Relaxed point defects in Ta2O5 (C2/c)

Each is one defect in a periodic cell, named by the atoms that it adds and removes. Nearby atoms may have rearranged, and its site needn't be the most stable one. Unless it was free, the lattice is the bulk crystal's, which may come from another functional.

One interstitial Nb atom (NbO50Ta20, charge +3), loosely relaxed in r2SCAN:
71
Lattice="6.4098 -7.3002 0.0262 -7.7545 -2.4334 5.342 -5.0652 -7.3002 -5.3944" pbc="T T T"
Ta -0.833 -13.496 -4.089
O -5.418 -6.785 -4.06
Ta -3.604 -10.912 -3.979
Ta -3.593 -6.215 -3.886
O -1.803 -14.968 -3.357
O -1.772 -10.082 -3.369
O -4.288 -9.436 -2.883
O 2.115 -11.922 -2.72
O -0.755 -12.413 -2.587
O -7.171 -10.024 -2.563
O -0.769 -7.535 -2.545
O -3.276 -11.835 -2.053
O 3.115 -9.342 -1.957
O -3.266 -6.969 -1.971
Ta -7.82 -8.552 -1.451
Ta -4.177 -13.428 -1.418
Ta -1.444 -10.93 -1.439
O -6.078 -7.788 -1.374
Ta -1.44 -6.033 -1.42
O -6.095 -12.774 -1.278
O 0.329 -10.22 -1.303
Ta -4.302 -8.507 -1.282
O 0.331 -5.322 -1.296
Ta 2.082 -6.038 -1.178
Ta 2.116 -10.83 -1.13
O -2.469 -14.244 -0.733
O -8.831 -11.833 -0.738
O -2.464 -9.387 -0.703
O 3.983 -6.912 -0.673
O -2.449 -4.488 -0.683
O -4.862 -14.986 -0.246
O -4.984 -10.015 -0.188
O -4.997 -5.133 -0.185
O 1.452 -2.728 -0.189
O 1.482 -7.597 -0.149
O -7.788 -14.252 0.109
O -1.594 -11.905 0.133
O -7.81 -9.477 0.14
O -1.431 -7.003 0.156
O -1.417 -2.125 0.164
O -10.326 -10.166 0.626
Nb -6.069 -13.635 0.75
O -4.209 -12.58 0.709
O -3.965 -7.653 0.669
O 2.508 -5.196 0.684
O -3.943 -2.801 0.695
Ta -8.547 -10.934 1.241
Ta -2.091 -8.498 1.207
Ta -8.542 -6.109 1.238
Ta -2.024 -3.639 1.219
O -0.351 -9.295 1.303
O -6.803 -6.833 1.298
Ta -5.039 -6.122 1.346
O -6.717 -11.731 1.439
Ta 1.397 -8.583 1.429
O -0.299 -4.395 1.375
Ta -4.932 -10.752 1.485
O -3.104 -5.215 1.929
O -3.137 -10.075 1.987
O -9.576 -7.647 1.966
O 0.705 -7.025 2.413
O -5.717 -9.364 2.509
O -5.607 -4.617 2.492
O -2.111 -7.604 2.822
O -8.563 -5.124 2.787
O -4.626 -6.951 3.342
O -4.627 -2.078 3.334
Ta -2.884 -6.008 3.7
Ta -2.754 -10.904 3.942
O -0.987 -10.226 4.008
Ta -5.629 -3.645 4.064

One interstitial Nb atom (NbO50Ta20, charge +1), loosely relaxed in r2SCAN:
71
Lattice="6.4098 -7.3002 0.0262 -7.7545 -2.4334 5.342 -5.0652 -7.3002 -5.3944" pbc="T T T"
Ta -0.771 -13.382 -4.106
O -5.42 -6.82 -4.062
Ta -3.686 -10.977 -3.972
Ta -3.66 -6.104 -4.011
O -1.792 -14.939 -3.376
O -1.804 -10.125 -3.397
O 2.152 -11.875 -2.86
O -4.305 -9.463 -2.872
O -0.797 -7.643 -2.591
O -0.763 -12.436 -2.534
O -7.202 -10.015 -2.542
O -3.285 -11.818 -2.031
O 3.115 -9.345 -2.006
O -3.341 -6.949 -2.014
Ta -7.891 -8.478 -1.515
O -6.06 -12.64 -1.386
Ta -1.46 -10.93 -1.425
O 0.317 -10.192 -1.398
O -6.113 -7.8 -1.405
Ta -1.612 -6.046 -1.405
Ta -4.296 -13.374 -1.304
Ta 2.08 -10.883 -1.298
Ta -4.34 -8.515 -1.285
Ta 2.155 -5.987 -1.194
O 0.283 -5.381 -1.229
O -8.847 -11.792 -0.76
O -2.462 -14.236 -0.709
O -2.483 -9.379 -0.719
O 3.966 -6.922 -0.681
O -2.469 -4.449 -0.704
O -4.991 -14.884 -0.214
O -4.996 -10.009 -0.193
O 1.449 -7.572 -0.179
O -4.922 -5.101 -0.212
O 1.456 -2.703 -0.152
O -7.851 -14.304 0.118
O -1.458 -7.061 0.145
O -1.397 -11.825 0.158
O -7.826 -9.357 0.207
O -1.444 -2.101 0.158
O -10.361 -10.088 0.623
O -3.98 -12.514 0.652
O -3.975 -7.644 0.651
O 2.465 -5.199 0.72
O -3.963 -2.76 0.651
O -6.663 -6.729 1.124
Ta -8.6 -11.12 1.15
Ta -2.108 -8.547 1.225
Ta -8.563 -5.996 1.222
Ta -2.125 -3.598 1.229
O -6.774 -11.657 1.271
O -0.34 -9.263 1.324
O -0.374 -4.377 1.318
Ta -4.977 -10.98 1.381
Ta 1.413 -8.516 1.388
Ta -4.865 -6.026 1.371
O -9.562 -7.699 1.907
O -3.147 -10.088 1.97
O -3.097 -5.196 1.962
Nb -7.469 -8.375 2.06
O -5.642 -9.438 2.466
O 0.762 -7.023 2.513
O -5.654 -4.591 2.493
O -2.114 -7.577 2.81
O -8.525 -5.143 2.847
O -4.606 -6.905 3.348
O -4.634 -2.084 3.352
Ta -2.8 -10.901 3.925
Ta -2.746 -6.09 3.913
O -1.021 -10.2 4.002
Ta -5.676 -3.625 4.059

One interstitial Nb atom (NbO50Ta20, charge -1), loosely relaxed in r2SCAN:
71
Lattice="6.4098 -7.3002 0.0262 -7.7545 -2.4334 5.342 -5.0652 -7.3002 -5.3944" pbc="T T T"
Ta -0.789 -13.426 -4.094
O -5.425 -6.86 -4.059
Ta -3.633 -10.966 -3.977
Ta -3.665 -6.128 -3.928
O -1.788 -14.967 -3.382
O -1.802 -10.106 -3.376
O -4.3 -9.468 -2.87
O 2.066 -11.935 -2.76
O -7.164 -10.025 -2.584
O -0.761 -12.46 -2.511
O -0.84 -7.549 -2.547
O -3.261 -11.791 -2.025
O -3.307 -6.974 -1.997
O 3.167 -9.344 -1.931
O -6.028 -12.615 -1.464
Ta -7.833 -8.532 -1.472
Ta -1.45 -10.947 -1.422
O -6.064 -7.814 -1.367
Ta -1.46 -6.07 -1.423
Ta -4.184 -13.393 -1.308
O 0.317 -10.198 -1.339
Ta -4.301 -8.55 -1.261
Ta 2.109 -6.056 -1.26
O 0.313 -5.364 -1.338
Ta 2.099 -10.852 -1.203
O -2.396 -14.255 -0.724
O -8.889 -11.807 -0.747
O -2.442 -9.387 -0.691
O 3.967 -6.934 -0.66
O -2.464 -4.504 -0.713
O -4.939 -15 -0.3
O -4.941 -10.051 -0.181
O 1.454 -7.59 -0.161
O -4.974 -5.125 -0.168
O 1.44 -2.721 -0.165
O -7.891 -9.445 0.11
O -1.425 -2.157 0.144
O -7.885 -14.314 0.192
O -1.464 -11.907 0.158
O -1.453 -7.026 0.155
Nb -5.972 -13.334 0.641
O -10.411 -10.11 0.604
O -3.895 -12.632 0.718
O -3.947 -7.66 0.677
O 2.446 -5.226 0.719
O -3.952 -2.785 0.669
Ta -8.66 -10.936 1.213
Ta -2.098 -3.67 1.227
O -0.347 -9.27 1.327
Ta -2.111 -8.538 1.269
O -6.715 -6.848 1.314
Ta -8.481 -6.133 1.261
O -0.338 -4.395 1.319
O -6.877 -11.529 1.378
Ta -4.959 -10.98 1.447
Ta 1.41 -8.515 1.432
Ta -4.953 -6.103 1.39
O -3.097 -10.084 2.002
O -9.566 -7.649 1.955
O -3.131 -5.208 1.961
O -5.666 -9.448 2.537
O 0.748 -7.032 2.467
O -5.648 -4.598 2.49
O -2.103 -7.577 2.848
O -8.493 -5.145 2.818
O -4.619 -2.098 3.331
O -4.633 -6.948 3.356
Ta -2.773 -10.914 3.939
Ta -2.777 -6.027 3.893
O -1.003 -10.204 4.014
Ta -5.652 -3.633 4.062

One interstitial Nb atom (NbO50Ta20, charge +5), loosely relaxed in r2SCAN:
71
Lattice="6.4098 -7.3002 0.0262 -7.7545 -2.4334 5.342 -5.0652 -7.3002 -5.3944" pbc="T T T"
Ta -0.669 -13.339 -4.076
O -5.342 -6.794 -4.037
Ta -3.59 -6.081 -3.999
Ta -3.764 -10.914 -3.919
O -1.773 -14.916 -3.427
O -1.826 -10.137 -3.345
O 2.286 -11.869 -2.851
O -4.344 -9.433 -2.834
O -0.743 -7.543 -2.704
O -0.751 -12.438 -2.492
O -7.2 -10.015 -2.524
O -3.295 -11.809 -2.008
O 3.076 -9.314 -1.994
O -3.226 -6.944 -2.01
Ta -7.912 -8.383 -1.67
O 0.349 -5.494 -1.537
Ta -4.31 -13.394 -1.377
O -6.075 -12.657 -1.388
Ta -1.46 -10.914 -1.423
O 0.317 -10.204 -1.419
O -6.127 -7.783 -1.365
Ta 2.071 -10.896 -1.274
Ta -1.591 -6.068 -1.305
Ta -4.345 -8.475 -1.242
Ta 2.211 -5.964 -0.984
O -8.86 -11.809 -0.791
O -2.449 -14.207 -0.724
O -2.487 -9.379 -0.697
O 3.943 -6.896 -0.653
O -2.454 -4.498 -0.679
O -4.928 -14.874 -0.198
O 1.423 -7.583 -0.197
O -4.972 -5.131 -0.21
O -5.004 -9.948 -0.109
O 1.453 -2.673 -0.115
O -7.831 -9.396 0.106
O -7.872 -14.267 0.155
O -1.361 -11.807 0.205
O -1.425 -7.033 0.201
O -1.463 -2.105 0.186
O -3.983 -12.522 0.646
O -10.318 -10.089 0.608
O -3.972 -2.787 0.635
O -3.969 -7.618 0.662
O 2.422 -5.18 0.753
Ta -8.688 -11.231 1.057
Ta -2.157 -8.586 1.25
Ta -8.609 -5.885 1.177
O -6.801 -11.547 1.302
O -0.385 -9.295 1.294
O -6.79 -6.829 1.289
O -0.395 -4.407 1.281
Ta -2.137 -3.592 1.261
Ta -4.957 -11.028 1.4
Ta 1.354 -8.569 1.366
Ta -4.877 -5.991 1.405
Nb -7.298 -8.663 1.779
O -9.284 -7.687 1.897
O -3.201 -10.081 1.999
O -3.152 -5.21 1.979
O -5.661 -9.34 2.49
O 0.753 -7.039 2.457
O -5.728 -4.603 2.487
O -2.12 -7.612 2.834
O -8.585 -5.129 2.837
O -4.651 -2.079 3.309
O -4.653 -6.947 3.354
Ta -2.737 -6.124 3.887
Ta -2.82 -10.916 3.962
O -1.057 -10.188 4.005
Ta -5.72 -3.607 4.04

One interstitial Nb atom (NbO50Ta20, atomic moments summing to 0.9 μB), loosely relaxed in r2SCAN:
71
Lattice="6.4098 -7.3002 0.0262 -7.7545 -2.4334 5.342 -5.0652 -7.3002 -5.3944" pbc="T T T"
Ta -0.802 -13.433 -4.089
Ta -3.624 -10.958 -3.98
O -5.417 -6.829 -4.048
Ta -3.639 -6.166 -3.917
O -1.786 -14.972 -3.377
O -1.786 -10.099 -3.379
O -4.29 -9.453 -2.876
O 2.079 -11.864 -2.816
O -7.168 -10.027 -2.575
O -0.763 -12.449 -2.523
O -0.842 -7.551 -2.543
O -3.26 -11.784 -2.026
O 3.136 -9.38 -1.969
O -3.311 -6.951 -2.002
O -6.036 -12.643 -1.482
Ta -7.83 -8.535 -1.464
Ta -1.446 -10.942 -1.418
O -6.066 -7.81 -1.371
Ta -1.44 -6.061 -1.417
Ta -4.172 -13.382 -1.316
O 0.331 -10.213 -1.319
Ta -4.297 -8.53 -1.275
Ta 2.114 -6.059 -1.252
O 0.324 -5.356 -1.332
Ta 2.104 -10.878 -1.169
O -2.4 -14.259 -0.723
O -8.894 -11.8 -0.743
O -2.45 -9.384 -0.697
O 3.961 -6.945 -0.662
O -2.466 -4.513 -0.702
O -4.914 -14.987 -0.247
O -4.968 -10.041 -0.205
O 1.451 -7.588 -0.157
O -4.975 -5.155 -0.186
O 1.443 -2.718 -0.167
O -7.87 -9.462 0.119
O -1.443 -2.161 0.148
O -7.863 -14.328 0.165
O -1.478 -11.906 0.155
O -1.451 -7.024 0.155
Nb -5.998 -13.324 0.606
O -10.406 -10.122 0.63
O -3.919 -12.607 0.72
O -3.954 -7.668 0.672
O 2.461 -5.22 0.716
O -3.957 -2.796 0.67
Ta -8.627 -10.941 1.22
Ta -2.088 -3.678 1.239
O -0.347 -9.274 1.332
Ta -2.107 -8.531 1.265
O -6.728 -6.851 1.311
Ta -8.491 -6.13 1.263
O -0.327 -4.391 1.325
Ta -4.941 -10.92 1.423
Ta 1.407 -8.518 1.434
Ta -4.966 -6.121 1.388
O -6.841 -11.571 1.461
O -3.108 -10.086 1.996
O -9.565 -7.648 1.961
O -3.145 -5.209 1.954
O -5.66 -9.425 2.522
O 0.749 -7.043 2.479
O -5.655 -4.604 2.484
O -2.114 -7.577 2.841
O -8.502 -5.151 2.821
O -4.624 -2.099 3.342
O -4.642 -6.944 3.354
Ta -2.784 -10.928 3.941
Ta -2.804 -6.019 3.875
O -1.017 -10.217 4.021
Ta -5.657 -3.636 4.047

One interstitial Nb atom (NbO50Ta20, charge +2, atomic moments summing to 0.9 μB), loosely relaxed in r2SCAN:
71
Lattice="6.4098 -7.3002 0.0262 -7.7545 -2.4334 5.342 -5.0652 -7.3002 -5.3944" pbc="T T T"
Ta -0.81 -13.48 -4.067
Ta -3.616 -10.937 -3.969
O -5.401 -6.825 -4.049
Ta -3.604 -6.215 -3.882
O -1.799 -14.984 -3.364
O -1.756 -10.083 -3.378
O -4.279 -9.439 -2.872
O 2.059 -11.86 -2.835
O -7.18 -10.026 -2.56
O -0.765 -12.439 -2.547
O -0.769 -7.547 -2.538
O -3.26 -11.792 -2.035
O 3.124 -9.361 -1.965
O -3.28 -6.947 -1.995
O -6.074 -12.688 -1.469
Ta -4.189 -13.385 -1.367
Ta -1.439 -10.924 -1.428
Ta -7.837 -8.534 -1.445
O -6.073 -7.804 -1.374
Ta -1.422 -6.025 -1.424
O 0.341 -10.213 -1.327
Ta -4.3 -8.515 -1.273
O 0.341 -5.326 -1.308
Ta 2.113 -10.883 -1.177
Ta 2.106 -6.035 -1.185
O -2.428 -14.239 -0.727
O -8.852 -11.817 -0.725
O -2.453 -9.372 -0.702
O 3.958 -6.951 -0.661
O -2.458 -4.505 -0.701
O -4.852 -14.97 -0.201
O -4.966 -10.024 -0.183
O -4.993 -5.154 -0.206
O 1.461 -2.722 -0.166
O 1.45 -7.592 -0.146
O -7.884 -14.365 0.11
O -1.542 -11.885 0.149
O -7.822 -9.47 0.144
O -1.431 -6.996 0.152
O -1.432 -2.16 0.175
Nb -6.112 -13.509 0.548
O -4.09 -12.555 0.737
O -10.343 -10.147 0.661
O -3.963 -7.657 0.664
O 2.472 -5.223 0.71
O -3.955 -2.805 0.67
Ta -8.555 -10.931 1.24
Ta -2.076 -8.49 1.223
Ta -8.542 -6.096 1.244
O -0.349 -9.29 1.32
O -6.792 -6.822 1.304
Ta -2.076 -3.68 1.257
O -6.699 -11.708 1.375
Ta 1.41 -8.563 1.427
Ta -5.016 -6.123 1.359
O -0.314 -4.386 1.352
Ta -4.88 -10.766 1.495
O -3.162 -5.219 1.926
O -3.113 -10.066 1.997
O -9.574 -7.645 1.977
O -5.705 -9.401 2.524
O 0.732 -7.056 2.475
O -5.645 -4.61 2.489
O -2.115 -7.592 2.825
O -8.539 -5.127 2.806
O -4.659 -6.963 3.325
O -4.625 -2.095 3.357
Ta -2.861 -6.019 3.79
Ta -2.764 -10.934 3.979
O -0.997 -10.223 4.043
Ta -5.642 -3.65 4.054

One interstitial Nb atom (NbO50Ta20, charge +4, atomic moments summing to 0.9 μB), loosely relaxed in r2SCAN:
71
Lattice="6.4098 -7.3002 0.0262 -7.7545 -2.4334 5.342 -5.0652 -7.3002 -5.3944" pbc="T T T"
Ta -0.851 -13.497 -4.083
O -5.411 -6.752 -4.052
Ta -3.597 -10.903 -3.995
Ta -3.563 -6.303 -3.867
O -1.763 -10.08 -3.375
O -1.804 -14.972 -3.348
O -4.277 -9.421 -2.898
O 2.136 -11.882 -2.783
O -0.758 -12.405 -2.59
O -7.169 -10.032 -2.552
O -0.779 -7.544 -2.541
O -3.277 -11.818 -2.057
O 3.12 -9.345 -1.962
O -3.275 -6.96 -1.982
Ta -7.825 -8.56 -1.452
Ta -4.154 -13.381 -1.406
Ta -1.426 -10.92 -1.43
O -6.08 -7.795 -1.371
Ta -1.415 -6.021 -1.42
O 0.354 -10.23 -1.311
Ta -4.314 -8.531 -1.274
O 0.343 -5.312 -1.302
O -6.098 -12.81 -1.23
Ta 2.089 -6.053 -1.182
Ta 2.144 -10.836 -1.116
O -2.507 -14.261 -0.724
O -8.833 -11.827 -0.748
O -2.457 -9.383 -0.707
O 3.985 -6.914 -0.67
O -2.439 -4.486 -0.684
O -4.981 -10.032 -0.197
O -4.986 -5.153 -0.223
O 1.458 -2.734 -0.21
O -4.932 -14.927 -0.124
O 1.474 -7.588 -0.136
O -7.833 -14.239 0.111
O -1.603 -11.915 0.124
O -7.829 -9.475 0.147
O -1.42 -6.995 0.156
O -1.405 -2.121 0.174
O -10.345 -10.171 0.629
O -4.219 -12.576 0.704
O -3.962 -7.66 0.66
O 2.503 -5.201 0.687
O -3.94 -2.794 0.688
Nb -6.164 -13.583 0.783
Ta -8.538 -10.935 1.244
Ta -2.077 -8.485 1.198
Ta -8.556 -6.113 1.243
Ta -2.011 -3.634 1.225
O -0.346 -9.299 1.301
O -6.813 -6.838 1.279
Ta -5.049 -6.138 1.314
O -6.714 -11.712 1.426
Ta 1.395 -8.58 1.438
O -0.291 -4.394 1.385
Ta -4.888 -10.747 1.492
O -3.105 -5.211 1.917
O -3.122 -10.069 1.986
O -9.578 -7.665 1.972
O -5.618 -4.623 2.45
O -5.72 -9.377 2.508
O 0.711 -7.037 2.465
O -2.104 -7.602 2.821
O -8.564 -5.126 2.789
O -4.627 -6.953 3.328
O -4.627 -2.089 3.336
Ta -2.904 -6.017 3.668
Ta -2.737 -10.903 3.951
O -0.973 -10.227 4.015
Ta -5.621 -3.671 4.02
